Relaxed structures: P4/mmm TiAl(101) on Pm-3n W(110)

5 cells of TiAl(101) on 2 of W(110), with [10-1] along [001]; the film is strained by +2.0% and +1.5% in the plane and −0.5% along its normal. The learned potential PET-MAD placed the film on the substrate, for up to three pairs of terminations. DFT then relaxed up to 6 Å on each side of the interface, with the rest of the substrate held and the rest of the film rigid, and the same atoms of each slab alone.

The strained slab of P4/mmm TiAl(101) alone (25 Al and 25 Ti atoms), relaxed in r2SCAN+rVV10:
50
Lattice="5.037 0 0 0 14.2469 0 0 0 22.4" pbc="T T F"
Al 1.637 1.003 6.57
Al 1.637 3.852 6.57
Al 1.638 6.702 6.57
Al 1.638 9.551 6.569
Al 1.637 12.4 6.57
Ti 4.177 2.428 6.688
Ti 4.177 5.277 6.688
Ti 4.177 8.127 6.688
Ti 4.177 10.976 6.687
Ti 4.176 13.825 6.688
Al 0.067 1.004 8.902
Ti 2.581 2.429 8.914
Al 0.068 3.853 8.902
Ti 2.581 5.278 8.914
Al 0.068 6.702 8.902
Ti 2.581 8.127 8.914
Al 0.068 9.552 8.902
Ti 2.581 10.977 8.914
Al 0.068 12.402 8.902
Ti 2.581 13.826 8.914
Al 3.511 1.004 11.199
Ti 0.992 2.429 11.199
Al 3.511 3.854 11.199
Ti 0.992 5.278 11.199
Al 3.511 6.703 11.199
Ti 0.992 8.128 11.199
Al 3.511 9.553 11.199
Ti 0.992 10.977 11.199
Al 3.511 12.402 11.199
Ti 0.992 13.827 11.199
Al 1.897 1.005 13.493
Ti 4.414 2.427 13.47
Al 1.897 3.855 13.493
Ti 4.414 5.276 13.47
Al 1.897 6.704 13.493
Ti 4.414 8.126 13.47
Al 1.897 9.553 13.493
Ti 4.414 10.975 13.47
Al 1.897 12.403 13.493
Ti 4.414 13.824 13.47
Ti 2.796 2.427 15.723
Ti 2.796 5.277 15.723
Ti 2.796 8.126 15.723
Ti 2.796 10.975 15.723
Ti 2.796 13.825 15.723
Al 0.301 1 15.838
Al 0.301 3.85 15.838
Al 0.301 6.699 15.838
Al 0.301 9.549 15.838
Al 0.301 12.398 15.838

The interface (25 Al, 25 Ti and 64 W atoms), relaxed in r2SCAN+rVV10:
114
Lattice="5.037 0 0 0 14.2469 0 0 0 38.4" pbc="T T F"
W 1.268 1.779 7.22
W 3.787 1.777 7.219
W 1.268 8.903 7.22
W 3.787 8.9 7.219
W 2.517 4.515 7.906
W 0.004 6.162 7.908
W 2.517 11.639 7.906
W 0.004 13.286 7.908
W 0 3.604 8.692
W 2.523 7.077 8.691
W 0 10.728 8.692
W 2.523 14.2 8.691
W 0 0.848 9.678
W 2.519 2.713 9.679
W 0 7.971 9.678
W 2.519 9.837 9.679
W 1.259 5.341 10.549
W 1.259 12.465 10.549
W 3.778 5.343 10.552
W 3.778 12.467 10.552
W 2.518 0.884 11.428
W 5.037 2.677 11.428
W 2.518 8.007 11.428
W 5.037 9.8 11.428
W 0 0 12.326
W 2.519 3.562 12.326
W 0 7.124 12.326
W 2.519 10.685 12.326
W 0 4.452 13.216
W 2.519 6.233 13.216
W 0 11.576 13.216
W 2.519 13.357 13.216
W 1.259 1.781 14.107
W 3.778 1.781 14.107
W 1.259 8.904 14.107
W 3.778 8.904 14.107
W 2.519 4.452 14.997
W 0 6.233 14.997
W 2.519 11.576 14.997
W 0 13.357 14.997
W 2.516 0.003 15.913
W 0.01 3.548 15.898
W 2.526 7.131 15.894
W 5.032 10.677 15.909
W 0.001 0.863 16.816
W 2.541 2.694 16.813
W 0.002 8.003 16.815
W 2.513 9.816 16.809
W 1.278 5.34 17.609
W 3.791 5.336 17.626
W 1.241 12.444 17.658
W 3.766 12.454 17.688
W 2.512 8.015 18.538
W 2.534 0.931 18.569
W 0.051 2.661 18.554
W 5.031 9.765 18.602
W 2.483 10.547 19.547
W 5.036 0.106 19.584
W 2.592 3.471 19.616
W 0.007 7.22 19.587
W 0.087 4.672 20.086
W 2.554 6.025 20.1
W 2.437 13.173 20.119
W 4.955 11.767 20.234
Al 3.541 1.266 21.602
Ti 1.509 8.396 21.612
Ti 1.009 2.554 21.699
Al 4.096 9.62 21.655
Al 3.957 6.917 22.132
Ti 1.797 11.184 22.093
Al 3.633 4.031 22.156
Ti 1.155 13.996 22.218
Ti 1.255 5.522 22.278
Al 3.804 12.91 22.319
Ti 4.775 11.231 24.203
Al 2.233 1.288 24.262
Ti 4.777 2.656 24.332
Ti 4.842 8.379 24.252
Al 2.317 9.738 24.331
Al 2.2 4.039 24.386
Ti 4.682 5.489 24.426
Al 2.259 7.001 24.351
Al 2.222 12.637 24.425
Ti 4.745 14.135 24.463
Al 0.648 1.247 26.636
Ti 3.166 2.671 26.636
Al 0.648 4.096 26.636
Ti 3.166 5.521 26.636
Al 0.648 6.945 26.636
Ti 3.166 8.37 26.636
Al 0.648 9.795 26.636
Ti 3.166 11.219 26.636
Al 0.648 12.644 26.636
Ti 3.166 14.069 26.636
Al 4.071 1.248 28.93
Ti 1.551 2.669 28.907
Al 4.071 4.097 28.93
Ti 1.551 5.518 28.907
Al 4.071 6.946 28.93
Ti 1.551 8.368 28.907
Al 4.071 9.796 28.93
Ti 1.551 11.217 28.907
Al 4.071 12.645 28.93
Ti 1.551 14.067 28.907
Ti 4.97 2.669 31.16
Ti 4.97 5.519 31.16
Ti 4.97 8.368 31.16
Ti 4.97 11.218 31.16
Ti 4.97 14.067 31.16
Al 2.475 1.243 31.275
Al 2.475 4.092 31.275
Al 2.475 6.941 31.275
Al 2.475 9.791 31.275
Al 2.475 12.64 31.275
